Relaxed structures from a DFT study of one H2 molecule in amorphous Nb2O5

They can include metastable forms, forms that only their symmetry keeps from distorting, and reference structures, such as a clean host or a free molecule. Many lattices were held, and may come from another functional. Learned potentials proposed many of the starting structures, and made any amorphous part.

A cell of the film with one added H2 (2 H, 30 Nb and 75 O atoms), relaxed in r2SCAN+rVV10:
107
Lattice="11.7653 0.346 0.4624 0.3379 11.7713 0.1932 0.4582 0.1955 11.7374" pbc="T T T"
O 2.014 7.255 0.263
O 4.157 9.047 0.534
O 4.383 5.961 0.87
O 6.866 7.861 0.892
Nb 3.66 10.771 0.96
O 4.149 2.132 1.088
O 2.574 4.09 1.179
O 8.594 5.149 1.189
Nb 3.324 7.575 1.548
Nb 4.385 4.097 1.742
O 8.668 0.847 1.8
O 2.122 0.305 1.926
O 11.386 7.345 1.978
O 11.715 11.964 1.961
Nb 2.209 2.204 2.084
O 8.887 7.627 2.097
O 2.35 9.473 2.188
O 4.811 11.006 2.448
O 7.14 3.384 2.725
Nb 0.871 10.508 2.735
O 4.997 7.702 2.775
Nb 7.082 8.177 2.801
O 7.164 10.009 2.776
O 0.568 2.506 2.88
O 2.245 7.031 2.997
Nb 8.324 4.854 3.063
Nb 8.243 1.807 3.238
O 3.434 2.863 3.244
O 9.623 3.186 3.278
O 4.73 5.046 3.338
O 11.2 9.638 3.379
O 6.367 1.057 3.518
O 7.077 6.182 3.481
Nb 10.359 7.904 3.511
O 10.02 5.677 3.708
Nb 6.07 11.17 3.93
O 0.997 4.96 4.177
Nb 11.229 4.148 4.309
O 8.666 8.348 4.4
O 1.054 11.165 4.416
Nb 5.07 6.526 4.51
O 8.739 0.723 4.68
Nb 1.481 6.674 4.777
O 6.165 8.25 4.765
O 11.372 7.488 5.006
O 8.124 4.297 5.099
O 3.426 6.828 5.23
O 4.612 11.401 5.181
O 7.28 10.566 5.38
O 1.403 8.648 5.491
O 10.887 3.596 5.881
O 5.829 5.697 6.006
Nb 7.585 8.556 6.219
Nb 0.776 10.193 6.232
O 10.757 10.815 6.488
Nb 8.815 11.549 6.548
Nb 7.541 4.985 6.637
O 1.298 6.063 6.661
O 8.214 6.78 6.667
O 2.228 11.472 6.827
Nb 4.035 11.755 6.912
O 6.363 3.261 7.059
O 9.369 1.282 7.237
O 8.64 9.696 7.243
O 7.055 0.583 7.288
O 4.024 1.689 7.392
O 6.145 8.422 7.438
O 3.631 4.526 7.622
O 3.577 7.273 7.941
O 8.547 4.025 7.954
O 4.737 10.483 7.992
O 0.793 9.698 8.115
Nb 7.99 2.196 8.157
Nb 4.803 3.261 8.205
Nb 2.208 5.881 8.238
Nb 4.66 8.542 8.679
O 1.555 4.195 9.136
O 5.835 4.905 9.088
O 6.266 2.195 9.368
O 1.243 6.861 9.47
O 3.195 9.371 9.638
O 8.805 1.879 9.783
Nb 1.469 10.058 9.847
H 10.009 4.626 9.89
O 0.885 11.901 9.865
O 3.98 2.915 10.036
O 5.402 7.648 10.116
O 3.572 5.488 10.344
H 10.592 4.665 10.354
Nb 5.739 5.786 10.665
O 7.602 6.201 10.744
Nb 2.389 4.136 10.773
Nb 5.536 1.935 11.161
O 10.447 7.403 11.31
O 9.737 11.175 11.328
Nb 0.719 0.847 11.44
O 5.026 12.005 11.364
Nb 9.105 1.053 11.498
O 0.923 5.166 11.526
O 12.299 9.38 11.474
O 2.416 11.082 11.577
O 10.824 2.004 11.681
O 1.876 2.344 11.733
O 7.163 1.407 11.814
O 5.925 4.091 11.781
Nb 12.385 7.384 11.903
Nb 8.804 6.967 12.017

A cell of the film with one added H2 (2 H, 30 Nb and 75 O atoms), relaxed in r2SCAN+rVV10:
107
Lattice="11.7653 0.346 0.4624 0.3379 11.7713 0.1932 0.4582 0.1955 11.7374" pbc="T T T"
O 1.993 7.215 0.28
O 4.13 9.009 0.552
O 4.361 5.919 0.891
O 6.835 7.826 0.91
Nb 3.633 10.732 0.972
O 4.132 2.092 1.108
O 2.556 4.047 1.197
O 8.564 5.115 1.205
Nb 3.299 7.534 1.567
O 8.643 0.808 1.803
Nb 4.366 4.057 1.763
O 2.099 0.266 1.946
O 11.362 7.312 1.993
O 11.693 11.928 1.988
Nb 2.188 2.166 2.101
O 8.865 7.603 2.106
O 2.325 9.434 2.213
O 4.78 10.964 2.473
O 7.105 3.344 2.735
O 4.97 7.665 2.793
Nb 7.057 8.141 2.814
O 7.143 9.974 2.792
Nb 0.854 10.473 2.764
O 0.543 2.467 2.891
O 2.219 6.991 3.014
Nb 8.29 4.809 3.081
Nb 8.214 1.762 3.242
O 3.412 2.824 3.263
O 9.59 3.146 3.287
O 4.705 5.008 3.36
O 11.181 9.604 3.406
O 6.337 1.016 3.527
O 7.053 6.149 3.493
Nb 10.337 7.871 3.524
O 9.993 5.639 3.707
Nb 6.041 11.128 3.941
O 0.976 4.919 4.187
Nb 11.201 4.119 4.306
O 8.643 8.307 4.414
O 1.042 11.127 4.447
Nb 5.047 6.491 4.528
O 8.711 0.669 4.673
Nb 1.456 6.631 4.795
O 6.141 8.218 4.779
O 11.345 7.44 5.017
O 8.094 4.262 5.112
O 3.401 6.796 5.245
O 4.604 11.347 5.218
O 7.265 10.527 5.396
O 1.362 8.603 5.513
O 10.839 3.584 5.879
O 5.807 5.665 6.025
Nb 7.565 8.518 6.234
Nb 0.749 10.15 6.257
O 10.73 10.794 6.512
Nb 8.786 11.507 6.55
Nb 7.52 4.95 6.655
O 1.281 6.021 6.678
O 8.197 6.741 6.68
O 2.236 11.378 6.873
Nb 4.035 11.701 6.951
O 6.34 3.218 7.069
O 9.33 1.284 7.19
O 7.038 0.526 7.32
O 8.623 9.653 7.255
O 3.997 1.647 7.414
O 6.126 8.376 7.454
O 3.61 4.486 7.643
H 0.388 1.765 7.844
H 11.838 2.516 7.764
O 8.518 3.994 7.978
O 3.561 7.236 7.957
O 4.761 10.451 8.043
O 0.738 9.644 8.136
Nb 7.972 2.157 8.16
Nb 4.783 3.218 8.219
Nb 2.193 5.847 8.256
Nb 4.646 8.504 8.701
O 5.813 4.867 9.104
O 1.531 4.168 9.158
O 6.245 2.164 9.384
O 1.228 6.829 9.488
O 3.165 9.335 9.638
O 8.794 1.796 9.773
Nb 1.435 10.006 9.858
O 0.863 11.847 9.889
O 3.957 2.874 10.054
O 5.38 7.611 10.139
O 3.553 5.449 10.361
Nb 5.718 5.744 10.682
Nb 2.371 4.095 10.789
O 7.58 6.163 10.763
Nb 5.516 1.898 11.176
O 10.426 7.335 11.316
O 9.715 11.112 11.356
O 5.005 11.967 11.384
Nb 0.697 0.801 11.465
Nb 9.085 0.996 11.502
O 12.272 9.335 11.498
O 0.909 5.125 11.55
O 2.393 11.038 11.601
O 10.802 1.953 11.686
O 7.146 1.366 11.819
O 1.852 2.3 11.751
O 5.904 4.051 11.797
Nb 12.364 7.338 11.919
Nb 8.78 6.933 12.037

A cell of the film with one added H2 (2 H, 30 Nb and 75 O atoms), relaxed in r2SCAN+rVV10:
107
Lattice="11.7653 0.346 0.4624 0.3379 11.7713 0.1932 0.4582 0.1955 11.7374" pbc="T T T"
O 1.998 7.369 0.28
O 1.709 10.75 0.291
O 4.233 9.073 0.542
O 4.377 6.001 0.851
O 6.873 7.865 0.912
O 4.11 2.181 1.083
Nb 3.694 10.765 1.061
O 2.532 4.135 1.15
O 8.638 5.169 1.226
Nb 3.345 7.627 1.537
O 8.673 0.929 1.729
Nb 4.345 4.143 1.72
O 11.378 0.524 1.897
O 11.395 7.338 1.95
O 2.227 0.369 2.031
Nb 2.173 2.249 2.102
O 8.905 7.652 2.103
O 2.51 9.473 2.315
O 4.925 11.057 2.415
Nb 0.914 10.563 2.525
O 7.226 3.401 2.787
O 5.043 7.717 2.799
Nb 7.105 8.2 2.817
O 7.216 10.031 2.792
O 0.597 2.539 3.011
O 2.299 6.993 2.98
Nb 8.387 4.891 3.106
O 11.226 9.694 3.15
Nb 8.335 1.837 3.23
O 3.418 2.962 3.222
O 9.695 3.215 3.333
O 4.807 5.061 3.309
O 6.457 1.097 3.55
O 7.134 6.21 3.513
Nb 10.404 7.977 3.468
O 10.063 5.719 3.754
Nb 6.156 11.214 3.956
O 1.016 5.007 4.236
O 1.037 11.123 4.25
Nb 11.256 4.196 4.409
O 8.721 8.381 4.42
Nb 5.121 6.522 4.504
O 8.828 0.68 4.627
Nb 1.545 6.733 4.76
O 6.218 8.255 4.795
O 11.443 7.608 4.947
O 4.653 11.462 5.146
O 8.188 4.338 5.165
O 3.476 6.804 5.236
O 1.532 8.694 5.405
O 7.323 10.592 5.382
O 10.907 3.682 5.993
O 5.877 5.703 6.013
Nb 0.86 10.252 6.081
Nb 7.649 8.549 6.227
O 10.828 10.839 6.467
Nb 8.879 11.566 6.512
O 2.17 11.661 6.618
Nb 7.559 4.976 6.701
O 1.306 6.163 6.67
O 8.224 6.789 6.746
Nb 3.981 11.831 6.838
O 6.351 3.255 7.05
O 7.064 0.56 7.243
O 9.364 1.335 7.171
O 8.724 9.708 7.206
O 4.013 1.732 7.363
O 6.199 8.538 7.471
O 3.634 4.581 7.606
O 3.611 7.337 7.942
O 4.533 10.494 7.926
O 8.508 3.973 8.042
O 1.044 9.697 7.976
Nb 7.94 2.136 8.154
Nb 4.788 3.298 8.194
Nb 2.217 5.931 8.229
Nb 4.701 8.581 8.674
O 1.533 4.277 9.11
O 5.836 4.928 9.069
H 10.599 11.401 9.079
O 6.206 2.217 9.373
H 10.324 10.776 9.382
O 1.301 6.969 9.463
O 8.663 1.531 9.739
Nb 1.562 9.984 9.745
O 3.302 9.375 9.819
O 1.415 11.868 9.827
O 3.916 2.944 10.012
O 5.454 7.656 10.097
O 3.562 5.517 10.339
Nb 5.744 5.8 10.656
Nb 2.354 4.187 10.769
O 7.612 6.172 10.78
Nb 5.422 1.935 11.146
O 10.432 7.404 11.286
O 4.789 12.063 11.35
Nb 0.728 0.818 11.421
O 10.765 1.528 11.39
O 12.218 9.429 11.361
Nb 8.91 0.778 11.503
O 0.909 5.243 11.474
O 9.276 10.841 11.566
O 7.021 1.312 11.813
O 1.772 2.388 11.751
O 5.889 4.1 11.765
Nb 12.373 7.471 11.868
Nb 8.807 6.976 12.037
